Relaxed structures from a DFT study of CH3N(CH)CH2 adsorbed on Ni(111)

They can include metastable forms and reference structures, such as a clean host or a free molecule. Learned potentials proposed many of the starting structures, and made any amorphous part.

A slab (C3H6NNi64, net moment 38 μB), relaxed in rev-vdW-DF2 with the first 32 atoms held:
74
Lattice="9.8909 0 0 -4.9455 8.5658 0 0 0 22.5" pbc="T T F"
Ni 0 0 6
Ni 2.473 0 6
Ni 4.946 0 6
Ni 7.418 0 6
Ni -1.236 2.141 6
Ni 1.236 2.141 6
Ni 3.709 2.141 6
Ni 6.182 2.141 6
Ni -2.473 4.283 6
Ni 0 4.283 6
Ni 2.473 4.283 6
Ni 4.946 4.283 6
Ni -3.709 6.424 6
Ni -1.236 6.424 6
Ni 1.236 6.424 6
Ni 3.709 6.424 6
Ni 0 1.428 8.019
Ni 2.473 1.428 8.019
Ni 4.946 1.428 8.019
Ni 7.418 1.428 8.019
Ni -1.236 3.569 8.019
Ni 1.236 3.569 8.019
Ni 3.709 3.569 8.019
Ni 6.182 3.569 8.019
Ni -2.473 5.71 8.019
Ni 0 5.71 8.019
Ni 2.473 5.71 8.019
Ni 4.946 5.71 8.019
Ni -3.709 7.852 8.019
Ni -1.236 7.852 8.019
Ni 1.236 7.852 8.019
Ni 3.709 7.852 8.019
Ni 1.24 0.708 10.027
Ni 3.712 0.708 10.025
Ni 6.182 0.724 10.035
Ni 8.656 0.708 10.027
Ni 0.003 2.856 10.026
Ni 2.476 2.856 10.025
Ni 4.95 2.865 10.046
Ni 7.419 2.852 10.032
Ni -1.242 4.989 10.038
Ni 1.239 4.998 10.024
Ni 6.192 4.992 10.05
Ni -2.481 7.124 10.042
Ni -0.003 7.137 10.027
Ni 2.476 7.135 10.021
Ni 4.956 7.127 10.033
Ni 3.73 4.986 10.052
Ni 0.004 0.003 12.019
Ni 4.946 0 12.027
Ni 7.415 0.004 12.02
Ni -1.191 2.113 12.017
Ni 1.244 2.135 12.029
Ni 3.68 2.117 12.014
Ni 0.024 4.282 12.027
Ni 2.45 4.281 12.021
Ni -1.223 6.423 12.014
Ni 1.235 6.43 12.027
Ni 3.679 6.449 12.004
Ni -2.468 8.56 12.024
Ni 6.173 2.139 12.082
Ni -2.396 4.254 12.099
Ni 4.899 4.283 12.136
Ni 6.171 6.44 12.131
C 6.381 3.615 13.46
N 5.494 4.546 14.046
C 5.87 5.955 13.987
H 6.487 2.704 14.097
H -3.035 6.116 14.455
H 5.09 6.556 14.472
H 4.318 3.091 15.009
C 4.639 4.128 15.169
H 3.752 4.775 15.196
H 5.196 4.22 16.116

A slab (C3H6NNi64, net moment 38.2 μB), relaxed in rev-vdW-DF2 with the first 32 atoms held:
74
Lattice="9.8909 0 0 -4.9455 8.5658 0 0 0 22.5" pbc="T T F"
Ni 0 0 6
Ni 2.473 0 6
Ni 4.946 0 6
Ni 7.418 0 6
Ni -1.236 2.141 6
Ni 1.236 2.141 6
Ni 3.709 2.141 6
Ni 6.182 2.141 6
Ni -2.473 4.283 6
Ni 0 4.283 6
Ni 2.473 4.283 6
Ni 4.946 4.283 6
Ni -3.709 6.424 6
Ni -1.236 6.424 6
Ni 1.236 6.424 6
Ni 3.709 6.424 6
Ni 0 1.428 8.019
Ni 2.473 1.428 8.019
Ni 4.946 1.428 8.019
Ni 7.418 1.428 8.019
Ni -1.236 3.569 8.019
Ni 1.236 3.569 8.019
Ni 3.709 3.569 8.019
Ni 6.182 3.569 8.019
Ni -2.473 5.71 8.019
Ni 0 5.71 8.019
Ni 2.473 5.71 8.019
Ni 4.946 5.71 8.019
Ni -3.709 7.852 8.019
Ni -1.236 7.852 8.019
Ni 1.236 7.852 8.019
Ni 3.709 7.852 8.019
Ni 1.246 0.717 10.032
Ni 6.178 0.71 10.033
Ni 8.661 0.716 10.027
Ni 2.488 2.849 10.045
Ni 0.018 2.852 10.034
Ni 7.423 2.854 10.022
Ni -1.227 5.001 10.027
Ni 1.239 4.998 10.025
Ni 3.719 4.994 10.024
Ni 6.192 4.994 10.025
Ni -2.464 7.148 10.039
Ni 2.477 7.138 10.026
Ni 4.957 7.136 10.027
Ni 0.004 7.154 10.042
Ni 3.711 0.708 10.05
Ni 4.935 2.842 10.052
Ni -1.218 2.144 12.02
Ni 6.231 2.153 12.004
Ni -2.455 4.283 12.028
Ni 0.012 4.283 12.027
Ni 2.479 4.323 12.014
Ni 4.968 4.305 12.02
Ni -1.227 6.414 12.014
Ni 1.245 6.424 12.024
Ni 3.716 6.422 12.029
Ni 6.186 6.406 12.027
Ni 4.916 8.543 12.017
Ni 2.49 8.562 12.019
Ni 4.983 0.004 12.133
Ni 1.253 2.15 12.077
Ni 3.743 2.186 12.135
Ni -2.517 8.517 12.102
C 2.437 1.236 13.463
C 4.725 0.526 13.988
N 3.684 1.546 14.05
H 1.592 1.599 14.096
H 5.634 0.911 14.469
H -0.562 8.155 14.461
H 2.992 3.283 15.015
C 3.745 2.5 15.169
H 4.741 2.964 15.182
H 3.567 1.972 16.12

A slab (C3H6NNi64, net moment 38.3 μB), relaxed in rev-vdW-DF2 with the first 32 atoms held:
74
Lattice="9.8909 0 0 -4.9455 8.5658 0 0 0 22.5" pbc="T T F"
Ni 0 0 6
Ni 2.473 0 6
Ni 4.946 0 6
Ni 7.418 0 6
Ni -1.236 2.141 6
Ni 1.236 2.141 6
Ni 3.709 2.141 6
Ni 6.182 2.141 6
Ni -2.473 4.283 6
Ni 0 4.283 6
Ni 2.473 4.283 6
Ni 4.946 4.283 6
Ni -3.709 6.424 6
Ni -1.236 6.424 6
Ni 1.236 6.424 6
Ni 3.709 6.424 6
Ni 0 1.428 8.019
Ni 2.473 1.428 8.019
Ni 4.946 1.428 8.019
Ni 7.418 1.428 8.019
Ni -1.236 3.569 8.019
Ni 1.236 3.569 8.019
Ni 3.709 3.569 8.019
Ni 6.182 3.569 8.019
Ni -2.473 5.71 8.019
Ni 0 5.71 8.019
Ni 2.473 5.71 8.019
Ni 4.946 5.71 8.019
Ni -3.709 7.852 8.019
Ni -1.236 7.852 8.019
Ni 1.236 7.852 8.019
Ni 3.709 7.852 8.019
Ni 1.237 0.714 10.033
Ni 3.705 0.706 10.036
Ni 6.185 0.712 10.02
Ni 8.668 0.71 10.046
Ni 2.472 2.85 10.029
Ni 7.439 2.842 10.038
Ni 4.954 2.85 10.019
Ni -1.231 4.987 10.029
Ni 1.241 4.986 10.029
Ni 3.717 4.991 10.026
Ni 6.19 4.989 10.022
Ni -2.469 7.138 10.034
Ni 0.004 7.131 10.029
Ni 2.48 7.133 10.026
Ni 0.005 2.84 10.054
Ni 4.952 7.152 10.057
Ni 6.181 2.135 12.014
Ni 3.748 2.155 12.01
Ni -2.464 4.27 12.023
Ni 0.007 4.286 12.019
Ni 2.487 4.288 12.028
Ni 4.956 4.276 12.026
Ni -1.227 6.415 12.029
Ni 1.237 6.412 12.032
Ni 3.703 6.395 12.022
Ni 6.196 6.375 12.019
Ni 2.444 8.539 12.001
Ni 0.002 8.551 12.02
Ni 8.639 2.125 12.135
Ni 1.298 2.174 12.105
Ni -2.472 8.541 12.078
Ni 4.934 8.514 12.14
C 1.305 0.894 13.473
C 8.912 1.612 13.992
H 2.152 0.53 14.103
N 0.061 0.59 14.06
H 8 1.228 14.468
H -0.638 2.547 14.468
H -4.203 7.413 15.023
H 3.942 7.744 15.193
C 4.94 8.201 15.179
H 0.177 0.161 16.13

A slab (C3H6NNi64, net moment 38.3 μB), relaxed in rev-vdW-DF2 with the first 32 atoms held:
74
Lattice="9.8909 0 0 -4.9455 8.5658 0 0 0 22.5" pbc="T T F"
Ni 0 0 6
Ni 2.473 0 6
Ni 4.946 0 6
Ni 7.418 0 6
Ni -1.236 2.141 6
Ni 1.236 2.141 6
Ni 3.709 2.141 6
Ni 6.182 2.141 6
Ni -2.473 4.283 6
Ni 0 4.283 6
Ni 2.473 4.283 6
Ni 4.946 4.283 6
Ni -3.709 6.424 6
Ni -1.236 6.424 6
Ni 1.236 6.424 6
Ni 3.709 6.424 6
Ni 0 1.428 8.019
Ni 2.473 1.428 8.019
Ni 4.946 1.428 8.019
Ni 7.418 1.428 8.019
Ni -1.236 3.569 8.019
Ni 1.236 3.569 8.019
Ni 3.709 3.569 8.019
Ni 6.182 3.569 8.019
Ni -2.473 5.71 8.019
Ni 0 5.71 8.019
Ni 2.473 5.71 8.019
Ni 4.946 5.71 8.019
Ni -3.709 7.852 8.019
Ni -1.236 7.852 8.019
Ni 1.236 7.852 8.019
Ni 3.709 7.852 8.019
Ni 1.24 0.712 10.02
Ni 3.723 0.71 10.046
Ni 6.182 0.714 10.034
Ni 8.65 0.706 10.036
Ni 2.494 2.842 10.038
Ni 7.418 2.849 10.029
Ni 0.008 2.85 10.019
Ni -1.228 4.991 10.025
Ni 1.244 4.989 10.022
Ni 3.715 4.987 10.029
Ni 6.187 4.985 10.029
Ni -2.466 7.133 10.026
Ni 2.477 7.138 10.034
Ni 4.95 7.131 10.029
Ni 4.95 2.84 10.054
Ni 0.006 7.151 10.057
Ni 1.235 2.135 12.013
Ni -1.198 2.156 12.01
Ni -2.458 4.288 12.027
Ni 0.01 4.276 12.026
Ni 2.481 4.27 12.023
Ni 4.952 4.286 12.019
Ni -1.243 6.395 12.021
Ni 1.251 6.375 12.019
Ni 3.718 6.415 12.029
Ni 6.182 6.412 12.032
Ni -2.501 8.539 12.001
Ni 4.947 8.551 12.02
Ni 3.693 2.124 12.135
Ni 6.242 2.174 12.105
Ni -0.011 8.513 12.14
Ni 2.474 8.541 12.078
C 6.248 0.896 13.473
C 3.962 1.608 13.991
H 7.096 0.53 14.102
N 5.006 0.589 14.062
H 3.051 1.22 14.468
H 4.299 2.543 14.47
H 0.754 7.424 15.039
H -0.997 7.741 15.199
C -0.002 8.206 15.185
H 5.117 0.173 16.134

A slab (C3H6NNi64, net moment 38.2 μB), relaxed in rev-vdW-DF2 with the first 32 atoms held:
74
Lattice="9.8909 0 0 -4.9455 8.5658 0 0 0 22.5" pbc="T T F"
Ni 0 0 6
Ni 2.473 0 6
Ni 4.946 0 6
Ni 7.418 0 6
Ni -1.236 2.141 6
Ni 1.236 2.141 6
Ni 3.709 2.141 6
Ni 6.182 2.141 6
Ni -2.473 4.283 6
Ni 0 4.283 6
Ni 2.473 4.283 6
Ni 4.946 4.283 6
Ni -3.709 6.424 6
Ni -1.236 6.424 6
Ni 1.236 6.424 6
Ni 3.709 6.424 6
Ni 0 1.428 8.019
Ni 2.473 1.428 8.019
Ni 4.946 1.428 8.019
Ni 7.418 1.428 8.019
Ni -1.236 3.569 8.019
Ni 1.236 3.569 8.019
Ni 3.709 3.569 8.019
Ni 6.182 3.569 8.019
Ni -2.473 5.71 8.019
Ni 0 5.71 8.019
Ni 2.473 5.71 8.019
Ni 4.946 5.71 8.019
Ni -3.709 7.852 8.019
Ni -1.236 7.852 8.019
Ni 1.236 7.852 8.019
Ni 3.709 7.852 8.019
Ni 1.245 0.715 10.027
Ni 3.721 0.711 10.033
Ni 6.191 0.722 10.046
Ni 8.663 0.713 10.025
Ni 2.489 2.849 10.04
Ni 0.008 2.856 10.024
Ni 4.946 2.85 10.049
Ni -1.229 4.994 10.022
Ni 1.25 4.995 10.026
Ni 3.728 4.983 10.043
Ni 6.182 4.985 10.033
Ni -2.462 7.133 10.027
Ni 0.012 7.148 10.035
Ni 2.482 7.131 10.025
Ni 4.953 7.132 10.027
Ni 7.408 2.842 10.052
Ni -1.199 2.137 12.022
Ni 1.227 2.142 12.027
Ni -2.43 4.306 12.004
Ni 0.015 4.288 12.027
Ni 2.472 4.284 12.015
Ni -3.697 6.428 12.019
Ni -1.219 6.428 12.019
Ni 1.25 6.425 12.027
Ni 3.719 6.42 12.024
Ni -2.502 8.54 12.016
Ni 2.518 8.54 12.015
Ni -4.937 8.56 12.029
Ni 3.65 2.115 12.1
Ni 6.244 2.14 12.135
Ni 4.973 4.298 12.129
Ni 0.021 8.564 12.08
C 4.77 1.48 13.462
N 5.66 2.408 14.048
C 5.292 3.818 13.984
H 4.669 0.565 14.095
H 4.31 3.988 14.456
H 6.078 4.416 14.465
H 6.828 0.948 15.015
C 6.516 1.989 15.169
H 7.409 2.628 15.188
H 5.965 2.092 16.118
